Relaxed surfaces of Cu3Ni4ZrO12 (Im-3)

Miller indices refer to the conventional cell with roughly a = 7.2 Å. A slab's termination, or an adsorbate's site, needn't be the most stable one. Unless it was free, the lattice is the bulk crystal's, which may come from another functional.

A (110) slab (9 Cu, 12 Ni, 36 O and 3 Zr atoms, net moment 15 μB), relaxed in r2SCAN with the first 23 atoms held:
60
Lattice="6.1748 0 0 -2.0583 5.8217 0 0 0 29.2785" pbc="T T F"
O -1.53 5.448 11.695
O -0.528 1.84 12.542
O 2.206 5.707 12.542
O 1.911 1.236 13.189
O 3.588 3.608 13.189
O -0.147 4.47 13.388
Zr 0 0 14.036
Ni 3.087 0 14.036
Ni -1.029 2.911 14.036
Cu 2.058 2.911 14.036
O 4.264 1.351 14.683
O 0.528 2.214 14.882
O 2.206 4.585 14.882
O 1.911 0.115 15.529
O 4.645 3.982 15.529
O 5.646 0.374 16.376
Ni 1.029 1.455 16.556
Cu 4.117 1.455 16.556
Cu 0 4.366 16.556
Ni 3.087 4.366 16.556
O 2.587 2.537 16.737
O 0.147 2.796 17.583
O 1.53 4.751 17.583
O 1.383 5.03 7.242
O 1.534 3.764 7.255
O 4.141 4.183 8.1
O 1.604 0.771 8.154
O 3.829 1.724 8.348
Cu 0.063 0.029 8.883
Ni 3.095 0.038 8.917
Ni -1.053 2.993 8.984
Zr 2.207 2.77 9.193
O 0.222 4.266 9.541
O 0.138 1.721 9.712
O 2.618 5.15 9.682
O 2.63 0.984 10.516
O 3.979 3.041 10.553
O 1.559 3.284 11.315
Ni 1.013 1.443 11.491
Cu 4.136 1.443 11.539
Cu 0.02 4.378 11.474
Ni 3.092 4.405 11.495
O 1.461 0.785 18.294
O 3.862 4.18 18.296
O 3.977 1.547 18.441
Zr 2.158 2.839 18.862
Ni -0.977 2.977 19.101
Ni 0.987 5.75 19.098
Cu 6.149 0.019 19.264
O 0.4 4.09 19.821
O -0.116 1.602 20.38
O 2.576 5.401 20.387
O 2.485 1.111 20.539
O 3.888 3.107 20.541
Cu 4.27 1.348 20.833
Cu 0.137 4.276 21.744
Ni 1.135 1.376 21.837
Ni 3.203 4.296 21.842
O 1.603 3.236 22.226
O -1.333 5.313 22.188

A (321) slab (18 Cu, 24 Ni, 72 O and 6 Zr atoms, net moment 30 μB), relaxed in r2SCAN with the first 48 atoms held:
120
Lattice="6.1748 0 0 -2.0583 15.4027 0 0 0 28.3062" pbc="T T F"
O 2.206 8.204 11.735
O -0.147 9.692 11.904
Ni 1.029 3.851 12.156
Cu 4.117 3.851 12.156
Cu 0 11.552 12.156
Ni 3.087 11.552 12.156
O 0.147 13.412 12.407
O 3.969 14.9 12.577
O 0.528 2.181 12.925
O -0.147 7.313 12.939
O -0.528 4.55 13
O 3.588 6.433 13.033
Cu 2.058 1.1 13.108
Ni 5.146 1.1 13.108
Ni 1.029 8.802 13.108
Zr 4.117 8.802 13.108
O 4.645 11.17 13.184
O 2.587 13.053 13.217
O 3.588 0.019 13.292
O 2.206 10.29 13.278
O 4.264 2.703 13.64
O 1.911 4.192 13.809
Cu 2.058 6.051 14.061
Ni 5.146 6.051 14.061
Ni 1.029 13.752 14.061
Cu 4.117 13.752 14.061
O 2.206 7.911 14.313
O -0.147 9.399 14.482
O 1.911 1.812 14.845
O 0.528 12.083 14.83
O 5.646 0.932 14.939
O -0.528 14.452 14.906
Zr 0 3.301 15.014
Ni 3.087 3.301 15.014
Ni -1.029 11.002 15.014
Cu 2.058 11.002 15.014
O 0.528 5.67 15.089
O 4.645 7.552 15.122
O 4.264 4.789 15.183
O 3.588 9.921 15.198
O 4.264 12.605 15.546
O 1.911 14.093 15.715
Ni 1.029 0.55 15.967
Cu 4.117 0.55 15.967
Cu 0 8.251 15.967
Ni 3.087 8.251 15.967
O 4.264 2.41 16.219
O 1.911 3.898 16.388
O -1.562 13.522 7.98
O 3.409 4.289 8.321
O 2.327 12.924 8.401
Ni 3.131 14.513 8.529
Cu -0.044 14.558 8.452
O 3.602 0.138 8.812
Cu 3.843 11.897 8.776
O 2.395 10.585 8.918
O 1.578 2.169 9.18
Ni 4.969 4.585 9.236
O -0.727 10.981 9.211
O 0.317 5.673 9.288
Ni 0.98 11.897 9.293
Zr 1.925 4.269 9.595
O 0.656 8.704 9.579
O -1.856 15.352 9.611
O 0.283 13.586 9.999
Ni 3.083 1.502 10.126
Cu 0.025 1.672 10.11
Ni -0.875 9.428 10.184
Cu 2.19 9.39 10.283
O -0.061 3.452 10.488
O 3.881 5.053 10.696
O 4.68 7.648 10.804
O 3.722 13.022 10.927
Cu 0.066 6.634 11.024
O 4.669 1.099 11.088
O 3.713 9.997 11.115
Ni -1.091 14.311 11.15
Ni 3.132 6.644 11.217
O 1.533 11.864 11.172
O 2.652 3.04 11.298
O 2.183 0.323 11.372
O 1.556 5.584 11.369
Zr 1.953 14.212 11.435
O 1.533 8.952 16.739
O 1.951 11.678 16.75
O 2.686 6.639 16.83
O 2.585 0.235 16.911
Ni 1.072 5.512 16.935
Ni 3.017 13.176 16.939
O 0.462 2.057 17.037
Cu 4.175 5.474 16.96
O -0.459 10.993 17.047
Zr -0.161 13.292 17.011
O 4.205 14.627 17.082
O -0.522 4.388 17.2
O 0.106 7.093 17.43
O 4.102 8.722 17.708
Cu 1.965 2.702 17.867
Ni 1.126 10.466 17.893
Ni 5.054 2.728 18.015
Cu 4.129 10.562 17.97
O 4.169 12.407 18.138
O 1.707 13.684 18.184
Zr 1.977 7.852 18.64
Ni 3.146 0.029 18.713
O 3.419 3.399 18.737
Cu 0.262 0.112 18.753
O 4.781 0.996 18.775
O 1.799 5.509 18.76
Ni -0.936 7.888 18.939
O 2.593 10.107 18.898
O -0.378 14.359 18.928
O 0.363 9.25 19.038
O 1.9 1.397 19.179
Ni 3.492 5.111 19.293
O 3.712 6.959 19.562
Cu 0.341 5.328 19.801
O -0.384 3.598 19.871
O 0.395 7.114 20.019
O 4.929 4.611 20.34

A (310) slab (15 Cu, 20 Ni, 60 O and 5 Zr atoms, net moment 25.5 μB), relaxed in r2SCAN with the first 40 atoms held:
100
Lattice="7.1301 0 0 -3.565 11.2736 0 0 0 26.2015" pbc="T T F"
Ni 1.783 0 11.261
Ni 5.348 0 11.261
Cu 0 5.637 11.261
Cu 3.565 5.637 11.261
O 0 0.128 11.92
O 3.565 3.88 11.937
O -1.452 7.883 12.009
O 1.452 7.883 12.009
O 2.368 1.587 12.138
O 4.762 1.587 12.138
Ni 1.783 3.382 12.388
Ni 5.348 3.382 12.388
Cu 0 9.019 12.388
Zr 3.565 9.019 12.388
O -1.197 5.178 12.639
O 1.197 5.178 12.639
O 0 2.884 12.839
O -1.452 10.155 12.767
O 1.452 10.155 12.767
O 3.565 6.636 12.856
Cu 0 1.127 13.515
Cu 3.565 1.127 13.515
Ni -1.783 6.764 13.515
Ni 1.783 6.764 13.515
O 0 6.892 14.175
O 3.565 10.645 14.192
O 2.113 3.374 14.264
O 5.017 3.374 14.264
O -2.368 8.351 14.392
O 2.368 8.351 14.392
Zr 0 4.509 14.643
Cu 3.565 4.509 14.643
Ni -1.783 10.146 14.643
Ni 1.783 10.146 14.643
O 2.368 0.668 14.893
O 4.762 0.668 14.893
O 2.113 5.645 15.021
O 5.017 5.645 15.021
O 0 2.127 15.111
O 0 9.648 15.094
O 3.565 0.019 7.163
O 2.06 5.551 7.496
O 5.07 5.551 7.496
Cu 3.565 6.65 7.888
O -2.151 10.387 7.922
O 2.151 10.387 7.922
Ni 2.152 0.658 8.14
Ni 4.978 0.658 8.14
O 2.834 2.387 8.228
O 4.296 2.387 8.228
Zr 0 6.491 8.176
Cu 0 9.763 8.246
O 0 4.432 8.302
O -2.106 7.777 8.275
O 2.106 7.777 8.275
Ni 1.809 4.476 8.951
Ni 5.321 4.476 8.951
Cu 3.565 10.035 9.071
O 0 8.299 9.452
O 3.565 4.587 9.612
O 1.316 1.029 9.704
O 5.814 1.029 9.704
Cu 0 2.238 10.042
O -1.221 6.071 9.953
O 1.221 6.071 9.953
Ni -1.789 7.862 10.1
Ni 1.789 7.862 10.1
Zr 3.565 2.324 10.369
O 1.482 3.348 10.434
O 5.648 3.348 10.434
O -2.359 9.626 10.427
O 2.359 9.626 10.427
O 3.565 0.101 10.479
O 3.565 7.399 10.604
Ni 1.791 2.263 15.735
Ni 5.339 2.263 15.735
Cu 3.565 7.857 15.715
Cu 0 7.896 15.88
O 3.565 2.307 16.321
O 1.246 3.885 16.633
O 5.884 3.885 16.633
O 0 6.117 16.574
O -2.069 10.315 16.622
O 2.069 10.315 16.622
Zr 3.565 0.066 16.811
Ni 1.898 5.606 16.95
Ni 5.232 5.606 16.95
O -2.246 7.45 16.928
O 2.246 7.45 16.928
Cu 0 0.126 16.99
O 1.257 1.394 17.383
O 5.873 1.394 17.383
Cu 0 2.818 17.5
O 3.565 4.886 17.644
O 0 9.095 17.623
Cu 3.565 2.997 18.042
Ni -1.948 8.95 17.952
Ni 1.948 8.95 17.952
O 3.565 1.131 18.468
O 3.565 9.163 18.683

A (211) slab (12 Cu, 16 Ni, 48 O and 4 Zr atoms, net moment 22 μB), relaxed in r2SCAN with the first 31 atoms held:
80
Lattice="6.1748 0 0 0 10.0834 0 0 0 26.9667" pbc="T T F"
O 6.028 0.847 11.273
O 2.206 9.436 11.388
Cu 2.058 2.521 11.493
Ni 5.146 2.521 11.493
Cu 2.058 7.563 11.493
Ni 5.146 7.563 11.493
O 1.911 5.689 11.597
O 4.264 4.195 11.712
O 3.588 1.494 11.877
O 4.645 9.237 12.251
O 0.528 7.382 12.574
O 4.264 6.536 12.833
Cu 0 0 12.948
Ni 3.087 0 12.948
Zr 0 5.042 12.948
Ni 3.087 5.042 12.948
O 1.911 3.548 13.063
O 5.646 2.701 13.322
O 1.53 0.847 13.645
O 2.587 8.59 14.019
O 1.911 5.888 14.184
O 4.264 4.394 14.299
Ni 1.029 2.521 14.403
Cu 4.117 2.521 14.403
Ni 1.029 7.563 14.403
Cu 4.117 7.563 14.403
O 3.969 0.647 14.508
O 0.147 9.237 14.623
O 5.646 6.536 14.788
O 0.528 4.195 15.162
O 2.587 2.341 15.485
O 1.383 2.66 7.709
O 4.432 8.576 8.274
O 4.219 6.162 8.499
Cu 6.042 2.393 8.637
O 0.027 4.222 8.568
O 6.005 0.56 8.742
Ni 2.81 2.645 8.72
Cu 5.843 7.47 8.668
Ni 2.976 7.554 8.709
O 1.329 6.607 8.869
O 2.336 9.348 8.888
O 2.692 4.33 9.319
O 4.458 2.22 9.535
Ni 1.044 5.032 9.913
Ni 1.038 0 10.031
O 2.159 1.45 9.964
Cu 4.197 5.106 10.029
Zr 4.177 9.974 9.985
O 6.027 8.644 10.143
O 3.584 7.709 10.506
O 5.696 5.877 10.767
O 0.559 3.562 11.075
Zr 2.086 10.04 15.629
Ni 5.123 0.042 15.93
O 0.208 1.492 15.939
Cu 2.049 5.043 15.852
Ni 5.174 5.043 15.866
O 3.936 8.658 15.962
O 1.549 7.78 16.319
O 3.556 5.972 16.538
O 4.616 3.444 16.977
O 3.689 0.755 17.133
O 0.093 9.415 17.241
Ni 2.974 2.452 17.343
Cu 0.001 7.577 17.364
Ni 3.094 7.645 17.381
O 2.296 4.145 17.519
O 0.044 5.757 17.46
Cu 6.133 2.581 17.586
O 1.502 1.751 18.227
Zr 4.254 5.117 18.443
O 4.627 7.342 18.415
O 2.444 9.037 18.549
Ni 0.898 0.035 18.737
Cu 4.035 9.913 18.803
Ni 1.216 4.9 18.885
O 5.85 3.804 19.049
O 5.559 0.415 19.512
O 2.794 5.394 19.698
